Relaxed structures from a DFT study of Co(CH2CHCH2) adsorbed on Co/Si-terminated CoSi(100)

They can include metastable forms and reference structures, such as a clean host or a free molecule. Learned potentials proposed many of the starting structures, and made any amorphous part.

A slab (C3Co49H5Si48), relaxed in rev-vdW-DF2 with the first 48 atoms held:
105
Lattice="12.4992 0 0 -3.1248 9.3744 0 0 0 25" pbc="T T F"
Co 0 2.219 6
Co 6.25 2.219 6
Co 3.125 5.344 6
Co 9.374 5.344 6
Co 0 8.469 6
Co 6.25 8.469 6
Si 0.983 0 6.055
Si 7.232 0 6.055
Si 4.107 3.125 6.055
Si 10.357 3.125 6.055
Si 0.983 6.25 6.055
Si 7.232 6.25 6.055
Si 4.687 0.58 6.874
Si 10.937 0.58 6.874
Co 2.468 1.562 6.929
Co 8.718 1.562 6.929
Si 1.562 3.704 6.874
Si 7.812 3.704 6.874
Co -0.657 4.687 6.929
Co 5.593 4.687 6.929
Si -1.562 6.829 6.874
Si 4.687 6.829 6.874
Co 2.468 7.812 6.929
Co 8.718 7.812 6.929
Co 4.687 2.468 8.21
Co 10.937 2.468 8.21
Co 1.562 5.593 8.21
Co 7.812 5.593 8.21
Co -1.562 8.718 8.21
Co 4.687 8.718 8.21
Si 0.58 1.562 8.264
Si 6.829 1.562 8.264
Si 3.704 4.687 8.264
Si 9.954 4.687 8.264
Si 0.58 7.812 8.264
Si 6.829 7.812 8.264
Co 5.344 0 9.139
Co 11.594 0 9.139
Si 3.125 0.983 9.084
Si 9.374 0.983 9.084
Co 2.219 3.125 9.139
Co 8.469 3.125 9.139
Si 0 4.107 9.084
Si 6.25 4.107 9.084
Co -0.906 6.25 9.139
Co 5.344 6.25 9.139
Si 3.125 7.232 9.084
Si 9.374 7.232 9.084
Co 0.026 2.212 10.409
Co 6.258 2.212 10.425
Co 3.139 5.343 10.426
Co 9.393 5.336 10.434
Co 0.007 8.461 10.429
Co 6.26 8.479 10.429
Si 7.231 0.007 10.503
Si 4.108 3.119 10.494
Si 10.369 3.11 10.465
Si 0.986 6.251 10.488
Si 7.236 6.265 10.483
Si -2.138 9.367 10.492
Si 4.69 0.568 11.305
Si 10.951 0.567 11.289
Co 2.489 1.534 11.309
Co 8.719 1.572 11.346
Si 1.575 3.691 11.304
Si 7.808 3.689 11.312
Co -0.619 4.659 11.294
Co 5.597 4.668 11.299
Si -1.564 6.812 11.345
Si 4.691 6.83 11.301
Co 2.479 7.788 11.314
Co 8.74 7.794 11.325
Co 4.743 2.489 12.623
Co 11.003 2.468 12.57
Co 1.606 5.614 12.608
Co 7.81 5.577 12.579
Co -1.526 8.744 12.618
Co 4.734 8.747 12.625
Si 10.018 4.592 12.684
Si 3.73 4.683 12.839
Si 0.582 7.773 12.841
Si 6.87 7.796 12.843
Si 6.865 1.548 12.861
Si 0.622 1.556 12.851
Co 2.226 3.076 13.405
Co 5.329 6.213 13.408
Co 2.202 9.321 13.407
Co 8.455 9.365 13.403
Si 3.214 0.94 13.471
Si 9.478 0.942 13.457
Co 8.456 3.087 13.549
Si 0.111 4.062 13.483
Si 6.299 4.096 13.452
Co -0.92 6.166 13.471
Si 3.219 7.197 13.47
Si 9.443 7.301 13.589
Co 9.308 5.32 14.594
H 8.492 2.64 15.566
C 8.643 3.729 15.74
H 10.806 3.519 15.914
C 9.951 4.175 16.111
H 7.771 4.204 16.207
C 10.165 5.537 16.419
H -1.319 5.905 16.58
H 9.374 6.125 16.901

A slab (C3Co49H5Si48), relaxed in rev-vdW-DF2 with the first 48 atoms held:
105
Lattice="12.4992 0 0 -3.1248 9.3744 0 0 0 25" pbc="T T F"
Co 0 2.219 6
Co 6.25 2.219 6
Co 3.125 5.344 6
Co 9.374 5.344 6
Co 0 8.469 6
Co 6.25 8.469 6
Si 0.983 0 6.055
Si 7.232 0 6.055
Si 4.107 3.125 6.055
Si 10.357 3.125 6.055
Si 0.983 6.25 6.055
Si 7.232 6.25 6.055
Si 4.687 0.58 6.874
Si 10.937 0.58 6.874
Co 2.468 1.562 6.929
Co 8.718 1.562 6.929
Si 1.562 3.704 6.874
Si 7.812 3.704 6.874
Co -0.657 4.687 6.929
Co 5.593 4.687 6.929
Si -1.562 6.829 6.874
Si 4.687 6.829 6.874
Co 2.468 7.812 6.929
Co 8.718 7.812 6.929
Co 4.687 2.468 8.21
Co 10.937 2.468 8.21
Co 1.562 5.593 8.21
Co 7.812 5.593 8.21
Co -1.562 8.718 8.21
Co 4.687 8.718 8.21
Si 0.58 1.562 8.264
Si 6.829 1.562 8.264
Si 3.704 4.687 8.264
Si 9.954 4.687 8.264
Si 0.58 7.812 8.264
Si 6.829 7.812 8.264
Co 5.344 0 9.139
Co 11.594 0 9.139
Si 3.125 0.983 9.084
Si 9.374 0.983 9.084
Co 2.219 3.125 9.139
Co 8.469 3.125 9.139
Si 0 4.107 9.084
Si 6.25 4.107 9.084
Co -0.906 6.25 9.139
Co 5.344 6.25 9.139
Si 3.125 7.232 9.084
Si 9.374 7.232 9.084
Co 0.01 2.216 10.423
Co 6.278 2.218 10.413
Co 3.138 5.339 10.432
Co 9.385 5.34 10.425
Co 0.013 8.475 10.428
Co 6.264 8.46 10.424
Si 0.984 0.004 10.501
Si 4.119 3.123 10.482
Si 10.356 3.122 10.494
Si 7.232 6.239 10.5
Si 0.982 6.259 10.475
Si 4.116 9.372 10.488
Si 4.704 0.568 11.295
Si 10.949 0.564 11.3
Co 8.752 1.53 11.308
Co 2.475 1.561 11.336
Si 1.566 3.681 11.334
Si 7.814 3.688 11.314
Co -0.646 4.664 11.303
Co 5.618 4.663 11.324
Si -1.559 6.827 11.302
Si 4.707 6.823 11.315
Co 2.486 7.798 11.299
Co 8.732 7.78 11.314
Co 4.785 2.466 12.566
Co 11.003 2.487 12.617
Co 1.569 5.626 12.578
Co 7.854 5.599 12.623
Co -1.517 8.745 12.619
Co 4.729 8.739 12.608
Si 3.663 4.735 12.734
Si 6.88 1.55 12.829
Si 9.984 4.677 12.837
Si 0.615 7.804 12.847
Si 6.844 7.766 12.848
Si 0.624 1.55 12.852
Co 8.497 3.062 13.404
Co -0.916 6.21 13.403
Co 2.219 9.335 13.416
Co 8.462 9.317 13.401
Si 3.256 0.943 13.457
Si 9.482 0.931 13.462
Si 0.07 4.091 13.451
Co 5.285 6.201 13.468
Si 3.185 7.223 13.482
Si 9.469 7.189 13.47
Co 2.236 3.041 13.555
Si 6.406 4.064 13.588
Co 4.42 3.913 14.6
H 1.768 3.063 15.543
C 2.852 3.233 15.741
H 2.606 5.397 15.899
C 3.272 4.553 16.107
H 3.325 2.375 16.236
C 4.629 4.782 16.424
H 4.988 5.801 16.577
H 5.22 4.001 16.919

A slab (C3Co49H5Si48, net moment 1 μB), relaxed in rev-vdW-DF2 with the first 48 atoms held:
105
Lattice="12.4992 0 0 -3.1248 9.3744 0 0 0 25" pbc="T T F"
Co 0 2.219 6
Co 6.25 2.219 6
Co 3.125 5.344 6
Co 9.374 5.344 6
Co 0 8.469 6
Co 6.25 8.469 6
Si 0.983 0 6.055
Si 7.232 0 6.055
Si 4.107 3.125 6.055
Si 10.357 3.125 6.055
Si 0.983 6.25 6.055
Si 7.232 6.25 6.055
Si 4.687 0.58 6.874
Si 10.937 0.58 6.874
Co 2.468 1.562 6.929
Co 8.718 1.562 6.929
Si 1.562 3.704 6.874
Si 7.812 3.704 6.874
Co -0.657 4.687 6.929
Co 5.593 4.687 6.929
Si -1.562 6.829 6.874
Si 4.687 6.829 6.874
Co 2.468 7.812 6.929
Co 8.718 7.812 6.929
Co 4.687 2.468 8.21
Co 10.937 2.468 8.21
Co 1.562 5.593 8.21
Co 7.812 5.593 8.21
Co -1.562 8.718 8.21
Co 4.687 8.718 8.21
Si 0.58 1.562 8.264
Si 6.829 1.562 8.264
Si 3.704 4.687 8.264
Si 9.954 4.687 8.264
Si 0.58 7.812 8.264
Si 6.829 7.812 8.264
Co 5.344 0 9.139
Co 11.594 0 9.139
Si 3.125 0.983 9.084
Si 9.374 0.983 9.084
Co 2.219 3.125 9.139
Co 8.469 3.125 9.139
Si 0 4.107 9.084
Si 6.25 4.107 9.084
Co -0.906 6.25 9.139
Co 5.344 6.25 9.139
Si 3.125 7.232 9.084
Si 9.374 7.232 9.084
Co 0.014 2.227 10.421
Co 6.266 2.21 10.423
Co 3.155 5.338 10.411
Co 9.38 5.339 10.422
Co 0.005 8.475 10.423
Co 6.259 8.463 10.425
Si 0.979 0.012 10.482
Si 4.117 3.118 10.488
Si 10.357 3.128 10.503
Si 0.993 6.245 10.463
Si 7.23 6.245 10.496
Si 4.109 9.367 10.504
Si 4.711 0.567 11.311
Si 10.937 0.576 11.302
Co 8.736 1.532 11.316
Co 2.481 1.56 11.339
Si 1.579 3.689 11.31
Si 7.821 3.684 11.305
Co 5.621 4.649 11.309
Co -0.66 4.682 11.342
Si -1.573 6.809 11.327
Si 4.689 6.809 11.313
Co 2.501 7.782 11.302
Co 8.723 7.791 11.302
Co 1.615 5.591 12.532
Co 4.731 2.46 12.607
Co 10.992 2.492 12.626
Co 7.868 5.61 12.617
Co 4.723 8.716 12.626
Co -1.559 8.754 12.59
Si 0.537 7.837 12.657
Si 0.609 1.541 12.826
Si 3.748 4.66 12.827
Si 6.856 7.797 12.847
Si 6.846 1.504 12.874
Si 9.986 4.678 12.855
Co 8.456 3.064 13.407
Co 5.363 6.175 13.403
Co 8.45 9.335 13.412
Si 3.203 0.947 13.529
Si 9.463 0.939 13.472
Co 2.251 3.055 13.471
Si 0.099 4.024 13.487
Si 6.351 4.046 13.465
Co -0.908 6.21 13.531
Si 9.433 7.221 13.457
Co 2.154 9.261 13.468
Si 3.277 7.145 13.579
Co 1.258 7.092 14.599
H 2.072 3.601 15.198
C 0.979 3.982 15.222
H -1.136 5.719 15.224
C -0.174 6.217 15.613
C 0.974 5.391 15.779
H 0.484 3.271 15.908
H -0.427 6.978 16.367
H 1.625 5.57 16.647

A slab (C3Co49H5Si48), relaxed in rev-vdW-DF2 with the first 48 atoms held:
105
Lattice="12.4992 0 0 -3.1248 9.3744 0 0 0 25" pbc="T T F"
Co 0 2.219 6
Co 6.25 2.219 6
Co 3.125 5.344 6
Co 9.374 5.344 6
Co 0 8.469 6
Co 6.25 8.469 6
Si 0.983 0 6.055
Si 7.232 0 6.055
Si 4.107 3.125 6.055
Si 10.357 3.125 6.055
Si 0.983 6.25 6.055
Si 7.232 6.25 6.055
Si 4.687 0.58 6.874
Si 10.937 0.58 6.874
Co 2.468 1.562 6.929
Co 8.718 1.562 6.929
Si 1.562 3.704 6.874
Si 7.812 3.704 6.874
Co -0.657 4.687 6.929
Co 5.593 4.687 6.929
Si -1.562 6.829 6.874
Si 4.687 6.829 6.874
Co 2.468 7.812 6.929
Co 8.718 7.812 6.929
Co 4.687 2.468 8.21
Co 10.937 2.468 8.21
Co 1.562 5.593 8.21
Co 7.812 5.593 8.21
Co -1.562 8.718 8.21
Co 4.687 8.718 8.21
Si 0.58 1.562 8.264
Si 6.829 1.562 8.264
Si 3.704 4.687 8.264
Si 9.954 4.687 8.264
Si 0.58 7.812 8.264
Si 6.829 7.812 8.264
Co 5.344 0 9.139
Co 11.594 0 9.139
Si 3.125 0.983 9.084
Si 9.374 0.983 9.084
Co 2.219 3.125 9.139
Co 8.469 3.125 9.139
Si 0 4.107 9.084
Si 6.25 4.107 9.084
Co -0.906 6.25 9.139
Co 5.344 6.25 9.139
Si 3.125 7.232 9.084
Si 9.374 7.232 9.084
Co 0.025 2.21 10.41
Co 6.26 2.212 10.427
Co 3.137 5.343 10.426
Co 9.392 5.335 10.434
Co 0.008 8.462 10.429
Co 6.259 8.48 10.431
Si 7.232 0.009 10.505
Si 4.108 3.119 10.492
Si 10.369 3.109 10.465
Si 0.985 6.253 10.488
Si 7.236 6.266 10.483
Si -2.138 9.367 10.492
Si 4.692 0.568 11.305
Si 10.952 0.566 11.294
Co 2.491 1.535 11.309
Si 1.575 3.693 11.299
Si 7.809 3.688 11.312
Co -0.621 4.659 11.289
Co 5.594 4.671 11.291
Si -1.563 6.81 11.343
Si 4.687 6.835 11.3
Co 2.478 7.79 11.313
Co 8.739 7.79 11.329
Co 8.719 1.575 11.351
Co 4.743 2.492 12.624
Co 10.999 2.47 12.573
Co 1.599 5.616 12.608
Co 7.813 5.576 12.581
Co -1.527 8.739 12.614
Co 4.733 8.752 12.629
Si 10.011 4.592 12.687
Si 0.621 1.548 12.847
Si 3.724 4.687 12.835
Si 0.58 7.77 12.849
Si 6.866 7.796 12.846
Si 6.869 1.553 12.869
Co 2.224 3.075 13.401
Si 6.286 4.104 13.431
Co 5.322 6.216 13.404
Co 2.2 9.325 13.407
Co 8.455 9.357 13.412
Si 3.214 0.938 13.47
Si 9.48 0.945 13.464
Si 0.111 4.056 13.46
Co -0.944 6.16 13.476
Si 3.213 7.201 13.47
Co 8.459 3.1 13.571
Si 9.441 7.291 13.587
Co 9.332 5.338 14.627
H 8.693 2.745 15.502
C 8.349 3.795 15.721
H 11.161 3.918 15.787
H 7.301 3.842 16.021
C 10.604 4.775 16.176
C 9.231 4.649 16.467
H -1.301 5.507 16.725
H 8.764 5.376 17.143
